Relaxed surfaces of Cr3Ru2GeIn (P4/nmm)

Miller indices refer to the conventional cell with roughly a = 4.2 Å, c = 12.1 Å. A slab's termination, or an adsorbate's site, needn't be the most stable one. Unless it was free, the lattice is the bulk crystal's, which may come from another functional.

A (001) slab (12 Cr, 4 Ge, 4 In and 8 Ru atoms, net moment 1.2 μB), relaxed in r2SCAN:
28
Lattice="4.1752 0 0 0 4.1752 0 0 0 36.1086" pbc="T T F"
In 1.044 1.044 7.017
Ge 3.131 3.131 7.63
Ru 3.131 1.044 9.117
Ru 1.044 3.131 9.117
Cr 1.044 1.044 10.575
Cr 3.131 3.131 10.622
Cr 3.131 1.044 12.04
Cr 1.044 3.131 12.04
Cr 1.044 1.044 13.482
Cr 3.131 3.131 13.511
Ru 3.131 1.044 14.992
Ru 1.044 3.131 14.992
Ge 1.044 1.044 16.519
In 3.131 3.131 16.89
In 1.044 1.044 19.202
Ge 3.131 3.131 19.574
Ru 3.131 1.044 21.096
Ru 1.044 3.131 21.096
Cr 1.044 1.044 22.583
Cr 3.131 3.131 22.609
Cr 3.131 1.044 24.042
Cr 1.044 3.131 24.042
Cr 1.044 1.044 25.466
Cr 3.131 3.131 25.529
Ru 3.131 1.044 26.93
Ru 1.044 3.131 26.93
Ge 1.044 1.044 28.399
In 3.131 3.131 29.481
